Relaxed structures from a DFT study of these cases:
- C in place of one Sc atom 0.2 Å below the Al/Sc-terminated Al3Sc(111) surface
- C in place of one Sc atom 2.6 Å below the Al/Sc-terminated Al3Sc(111) surface
- C in place of one Sc atom 4.9 Å below the Al/Sc-terminated Al3Sc(111) surface

They can include metastable forms, forms that only their symmetry keeps from distorting, and reference structures, such as a clean host or a free molecule. Many lattices were held, and may come from another functional. Learned potentials proposed many of the starting structures, and made any amorphous part.

A slab (54 Al, 1 C and 17 Sc atoms), relaxed in rev-vdW-DF2 with the first 24 atoms held:
72
Lattice="10.0212 0 0 -5.0106 8.6786 0 0 0 25.3" pbc="T T F"
Sc 3.34 0 5.5
Al 8.351 0 5.5
Al 0.835 1.446 5.5
Al 5.846 1.446 5.5
Sc -1.67 2.893 5.5
Al 3.34 2.893 5.5
Al 0.835 4.339 5.5
Al 5.846 4.339 5.5
Al -1.67 5.786 5.5
Sc 3.34 5.786 5.5
Al -4.176 7.232 5.5
Al 0.835 7.232 5.5
Al 1.67 0 7.862
Sc 6.681 0 7.862
Al -0.835 1.446 7.862
Al 4.176 1.446 7.862
Sc 1.67 2.893 7.862
Al 6.681 2.893 7.862
Al -0.835 4.339 7.862
Al 4.175 4.339 7.862
Sc -3.34 5.786 7.862
Al 1.67 5.786 7.862
Al -0.835 7.232 7.862
Al 4.175 7.232 7.862
Sc 0 0.008 10.231
Al 7.517 1.449 10.244
Al 2.496 1.459 10.239
Al 0.005 2.896 10.245
Al -2.501 4.337 10.242
Al 2.507 4.341 10.245
Sc 0.007 5.789 10.231
Al 5.006 5.788 10.242
Al -2.504 7.235 10.225
Al 2.505 7.238 10.244
Al 0.014 8.677 10.238
Sc 5.008 2.889 10.253
Al 8.345 0.017 12.61
Al 5.827 1.447 12.621
Al 0.83 1.452 12.608
Al 3.349 2.878 12.621
Al 0.851 4.343 12.611
Al 5.833 4.317 12.628
Al -1.654 5.786 12.564
Al -4.184 7.247 12.563
Al 0.841 7.231 12.606
Sc -1.678 8.667 12.592
Sc 8.335 2.91 12.658
Sc 3.362 5.781 12.656
Sc -3.304 5.854 14.857
Al 1.715 0.03 14.991
Al 4.173 1.441 15.046
Al -0.863 1.494 15.029
Sc 1.657 2.896 14.957
Al -0.82 4.357 14.979
Al 1.724 5.786 15.028
Al -0.833 7.286 14.992
Al 4.18 7.255 14.977
Sc 1.679 8.669 14.956
Al 6.606 2.871 15.157
Al 4.193 4.266 15.156
C 5.839 4.331 16.357
Sc -0.033 5.807 17.28
Sc -4.976 8.663 17.278
Al 4.991 0.054 17.374
Al 2.56 1.456 17.372
Al -2.475 4.386 17.382
Al 5.037 5.839 17.383
Al 7.585 1.341 17.466
Al -0.057 2.873 17.506
Al 2.378 4.347 17.463
Al 2.516 7.176 17.501
Al -2.462 7.307 17.516

A slab (54 Al, 1 C and 17 Sc atoms), relaxed in rev-vdW-DF2 with the first 24 atoms held:
72
Lattice="10.0212 0 0 -5.0106 8.6786 0 0 0 25.3" pbc="T T F"
Sc 3.34 0 5.5
Al 8.351 0 5.5
Al 0.835 1.446 5.5
Al 5.846 1.446 5.5
Sc -1.67 2.893 5.5
Al 3.34 2.893 5.5
Al 0.835 4.339 5.5
Al 5.846 4.339 5.5
Al -1.67 5.786 5.5
Sc 3.34 5.786 5.5
Al -4.176 7.232 5.5
Al 0.835 7.232 5.5
Al 1.67 0 7.862
Sc 6.681 0 7.862
Al -0.835 1.446 7.862
Al 4.176 1.446 7.862
Sc 1.67 2.893 7.862
Al 6.681 2.893 7.862
Al -0.835 4.339 7.862
Al 4.175 4.339 7.862
Sc -3.34 5.786 7.862
Al 1.67 5.786 7.862
Al -0.835 7.232 7.862
Al 4.175 7.232 7.862
Sc 0.007 0.007 10.242
Al 2.506 1.45 10.246
Al 7.521 1.452 10.24
Al 0.009 2.892 10.241
Al 2.507 4.338 10.239
Al 7.514 4.338 10.234
Sc 0.002 5.786 10.243
Al 5.025 5.789 10.236
Al -2.503 7.233 10.236
Al 2.508 7.236 10.228
Al 5.021 0.002 10.251
Sc 5.012 2.891 10.252
Al 8.358 0.006 12.594
Al 0.852 1.444 12.615
Al 5.832 1.458 12.63
Al 3.334 2.904 12.604
Sc 8.346 2.89 12.642
Al 0.844 4.336 12.604
Al 5.833 4.335 12.596
Al -1.68 5.771 12.596
Sc 3.351 5.803 12.6
Al -4.168 7.242 12.605
Al 0.846 7.227 12.597
Sc -1.652 8.67 12.643
Sc 6.674 5.761 14.92
Sc 1.696 8.67 14.943
Al -0.813 1.46 14.998
Sc 1.652 2.893 14.98
Al -0.849 4.319 15.022
Al 4.144 4.356 14.981
Al 1.73 5.783 14.976
Al -0.826 7.188 14.974
Al 4.19 7.235 14.997
Al 1.754 0 15.066
Al 4.159 1.485 15.088
Al 6.677 2.889 15.098
C 5.667 1.561 16.541
Sc 0.041 0.081 17.31
Sc 0.07 5.803 17.276
Al 7.572 1.452 17.439
Al -0.087 2.954 17.411
Al 5.158 3.302 17.437
Al 2.607 4.373 17.395
Al 5.051 5.969 17.42
Al 0.049 8.524 17.42
Al -2.401 4.439 17.519
Al -2.474 7.219 17.471
Al 2.58 7.215 17.496

A slab (54 Al, 1 C and 17 Sc atoms), relaxed in rev-vdW-DF2 with the first 24 atoms held:
72
Lattice="10.0212 0 0 -5.0106 8.6786 0 0 0 25.3" pbc="T T F"
Sc 3.34 0 5.5
Al 8.351 0 5.5
Al 0.835 1.446 5.5
Al 5.846 1.446 5.5
Sc -1.67 2.893 5.5
Al 3.34 2.893 5.5
Al 0.835 4.339 5.5
Al 5.846 4.339 5.5
Al -1.67 5.786 5.5
Sc 3.34 5.786 5.5
Al -4.176 7.232 5.5
Al 0.835 7.232 5.5
Al 1.67 0 7.862
Sc 6.681 0 7.862
Al -0.835 1.446 7.862
Al 4.176 1.446 7.862
Sc 1.67 2.893 7.862
Al 6.681 2.893 7.862
Al -0.835 4.339 7.862
Al 4.175 4.339 7.862
Sc -3.34 5.786 7.862
Al 1.67 5.786 7.862
Al -0.835 7.232 7.862
Al 4.175 7.232 7.862
Sc -0.001 0.004 10.241
Al 7.51 1.448 10.236
Al 2.498 1.45 10.238
Al 0.01 2.895 10.24
Sc 5.009 2.889 10.227
Al -2.502 4.341 10.243
Al 2.51 4.334 10.236
Sc 0.004 5.787 10.241
Al 5.011 5.789 10.243
Al -2.507 7.229 10.248
Al 2.502 7.242 10.24
Al 0.007 8.674 10.238
Sc 3.348 0.012 12.601
Al 8.341 0.011 12.613
Al 0.838 1.437 12.626
Al 5.832 1.465 12.607
Sc -1.653 2.888 12.608
Al 3.365 2.89 12.607
Al 0.851 4.336 12.613
Al 5.866 4.374 12.634
Sc 3.329 5.797 12.608
Al 0.826 7.229 12.626
Al -1.715 5.778 12.671
Al 5.863 7.189 12.67
Al 6.693 2.974 14.943
Al -0.795 4.376 14.946
Al 4.242 4.39 14.943
Al 4.189 7.283 14.946
Sc 6.656 0.032 14.966
Al 4.14 1.382 15.002
Al -0.88 1.539 15.047
Sc 1.713 2.886 14.966
Al 1.775 5.791 15.047
Al -0.914 7.197 15.006
Al -3.33 8.591 15.005
C 5.858 4.358 16.198
Al -2.43 4.481 17.191
Al 5.099 5.919 17.19
Sc 10.001 0.027 17.282
Sc 4.959 2.8 17.324
Sc 0.036 5.78 17.282
Al 2.465 1.368 17.465
Al -0.017 2.882 17.486
Al 2.508 7.21 17.486
Al -2.482 7.27 17.497
Al -0.044 8.603 17.465
Al 7.542 1.424 17.595
Al 2.476 4.35 17.594

A slab (54 Al, 1 C and 17 Sc atoms), relaxed in rev-vdW-DF2 with the first 24 atoms held:
72
Lattice="10.0212 0 0 -5.0106 8.6786 0 0 0 25.3" pbc="T T F"
Sc 3.34 0 5.5
Al 8.351 0 5.5
Al 0.835 1.446 5.5
Al 5.846 1.446 5.5
Sc -1.67 2.893 5.5
Al 3.34 2.893 5.5
Al 0.835 4.339 5.5
Al 5.846 4.339 5.5
Al -1.67 5.786 5.5
Sc 3.34 5.786 5.5
Al -4.176 7.232 5.5
Al 0.835 7.232 5.5
Al 1.67 0 7.862
Sc 6.681 0 7.862
Al -0.835 1.446 7.862
Al 4.176 1.446 7.862
Sc 1.67 2.893 7.862
Al 6.681 2.893 7.862
Al -0.835 4.339 7.862
Al 4.175 4.339 7.862
Sc -3.34 5.786 7.862
Al 1.67 5.786 7.862
Al -0.835 7.232 7.862
Al 4.175 7.232 7.862
Al 5.034 0.002 10.222
Al 2.496 1.468 10.222
Al 7.516 1.451 10.236
Al -0.006 2.91 10.249
Sc 5.004 2.88 10.226
Al 2.509 4.342 10.236
Al -2.505 7.232 10.226
Al 2.523 7.235 10.249
Sc 0.013 0 10.26
Al 7.492 4.352 10.259
Sc -0.006 5.797 10.26
Al 5.033 5.772 10.259
Sc 3.371 0.052 12.585
Al 0.828 1.451 12.604
Al 5.86 1.472 12.601
Al 3.355 2.917 12.6
Sc 8.361 2.87 12.616
Al 0.816 4.345 12.633
Sc 3.316 5.782 12.616
Al 0.843 7.228 12.604
Al 3.356 8.665 12.633
Al 5.836 4.323 12.653
Al -1.736 5.735 12.701
Al 5.834 7.15 12.7
C -2.555 7.146 13.855
Sc 1.681 2.833 14.927
Sc 1.614 8.658 14.927
Al 4.164 1.426 15.004
Al 9.143 1.434 15.001
Al 6.68 2.958 14.983
Al -0.875 4.278 15.038
Al 4.232 4.371 14.984
Al 1.681 5.742 15.001
Al -0.934 7.139 15.037
Al 4.143 7.166 15.038
Al -3.371 8.547 15.037
Sc 4.989 2.855 17.304
Sc 0.014 5.734 17.313
Sc 4.959 8.664 17.313
Al 2.488 1.375 17.444
Al -0.019 2.847 17.448
Al 7.495 4.334 17.383
Al 5.017 5.765 17.383
Al 2.475 7.192 17.447
Al -0.052 8.628 17.444
Al 7.494 1.45 17.466
Al 2.52 4.321 17.465
Al -2.527 7.194 17.495

A slab (54 Al, 1 C and 17 Sc atoms), relaxed in rev-vdW-DF2 with the first 24 atoms held:
72
Lattice="10.0212 0 0 -5.0106 8.6786 0 0 0 25.3" pbc="T T F"
Sc 3.34 0 5.5
Al 8.351 0 5.5
Al 0.835 1.446 5.5
Al 5.846 1.446 5.5
Sc -1.67 2.893 5.5
Al 3.34 2.893 5.5
Al 0.835 4.339 5.5
Al 5.846 4.339 5.5
Al -1.67 5.786 5.5
Sc 3.34 5.786 5.5
Al -4.176 7.232 5.5
Al 0.835 7.232 5.5
Al 1.67 0 7.862
Sc 6.681 0 7.862
Al -0.835 1.446 7.862
Al 4.176 1.446 7.862
Sc 1.67 2.893 7.862
Al 6.681 2.893 7.862
Al -0.835 4.339 7.862
Al 4.175 4.339 7.862
Sc -3.34 5.786 7.862
Al 1.67 5.786 7.862
Al -0.835 7.232 7.862
Al 4.175 7.232 7.862
Sc 10.007 0.016 10.23
Al -0.008 2.905 10.248
Sc 5.02 2.91 10.23
Al -2.516 4.373 10.248
Sc 0.021 5.781 10.23
Al 5.045 5.794 10.248
Al 2.52 7.231 10.248
Al -2.483 7.271 10.237
Al 2.527 1.404 10.304
Al 7.501 1.456 10.251
Al 2.521 4.331 10.252
Al -0.048 8.676 10.303
Al 8.383 0.011 12.616
Al 5.77 1.403 12.612
Al 0.872 1.461 12.581
Al 3.34 2.806 12.612
Sc 8.333 2.922 12.619
Al 5.828 4.309 12.616
Al 0.828 4.373 12.616
Sc 3.374 5.785 12.619
Al -1.651 5.887 12.575
Al -4.098 7.3 12.575
Al 0.828 7.272 12.581
C -2.486 7.267 13.769
Al 1.719 0.03 14.916
Sc 1.651 2.897 14.932
Al -0.835 7.29 14.917
Sc 1.683 8.665 14.931
Al 4.173 1.444 14.964
Al 9.172 1.452 14.975
Al 6.693 2.845 15.013
Al -0.86 4.271 15.027
Al 4.127 4.326 15.013
Sc 6.643 5.721 15.038
Al 1.681 5.777 14.974
Al 4.127 7.178 15.027
Sc -0.024 5.774 17.246
Sc 5.012 8.653 17.247
Sc 5.017 2.904 17.323
Al 2.517 1.404 17.42
Al -0.025 2.873 17.44
Al 2.499 7.201 17.441
Al -0.043 8.668 17.421
Al 7.521 1.448 17.507
Al 2.503 4.346 17.506
Al 7.539 4.292 17.565
Al 4.958 5.782 17.565
Al -2.504 7.234 17.563

A slab (54 Al, 1 C and 17 Sc atoms), relaxed in rev-vdW-DF2 with the first 24 atoms held:
72
Lattice="10.0212 0 0 -5.0106 8.6786 0 0 0 25.3" pbc="T T F"
Sc 3.34 0 5.5
Al 8.351 0 5.5
Al 0.835 1.446 5.5
Al 5.846 1.446 5.5
Sc -1.67 2.893 5.5
Al 3.34 2.893 5.5
Al 0.835 4.339 5.5
Al 5.846 4.339 5.5
Al -1.67 5.786 5.5
Sc 3.34 5.786 5.5
Al -4.176 7.232 5.5
Al 0.835 7.232 5.5
Al 1.67 0 7.862
Sc 6.681 0 7.862
Al -0.835 1.446 7.862
Al 4.176 1.446 7.862
Sc 1.67 2.893 7.862
Al 6.681 2.893 7.862
Al -0.835 4.339 7.862
Al 4.175 4.339 7.862
Sc -3.34 5.786 7.862
Al 1.67 5.786 7.862
Al -0.835 7.232 7.862
Al 4.175 7.232 7.862
Sc 10.001 0.002 10.233
Al 0.017 2.864 10.24
Sc 5.023 2.911 10.235
Al 2.521 4.307 10.239
Al 7.506 4.331 10.229
Sc 0.035 5.733 10.237
Al 2.516 7.235 10.232
Al 4.952 0.042 10.315
Al 7.505 1.444 10.264
Al 2.501 1.457 10.265
Al 5.015 5.794 10.268
Al -2.519 7.305 10.325
C -0.889 7.318 11.486
Al 8.333 0.025 12.591
Al 0.916 1.401 12.597
Al 5.823 1.481 12.633
Al 3.338 2.799 12.594
Sc -1.651 2.948 12.604
Al 0.844 4.313 12.623
Al 5.829 4.369 12.594
Sc 3.279 5.787 12.606
Al 5.82 7.263 12.63
Al -1.706 5.922 12.67
Al 0.731 7.332 12.664
Al 4.154 1.374 14.936
Al -3.268 8.66 14.913
Sc 6.702 0.02 14.963
Al -0.832 1.477 14.987
Sc 1.675 2.888 14.95
Al 6.723 2.907 14.992
Al -0.839 4.334 15.037
Al 4.145 4.351 14.985
Al 1.665 5.782 15.033
Sc 6.646 5.77 14.964
Al 4.132 7.198 15.001
Al -0.862 7.268 15.06
Sc 5.021 2.886 17.266
Sc 5.01 8.664 17.264
Al 2.535 1.4 17.436
Sc 0.01 5.76 17.36
Al 7.533 1.47 17.516
Al -0.011 2.873 17.496
Al -2.488 4.314 17.508
Al 2.53 4.331 17.524
Al 4.977 5.782 17.482
Al -2.496 7.228 17.527
Al 2.519 7.206 17.511
Al 0 8.669 17.499
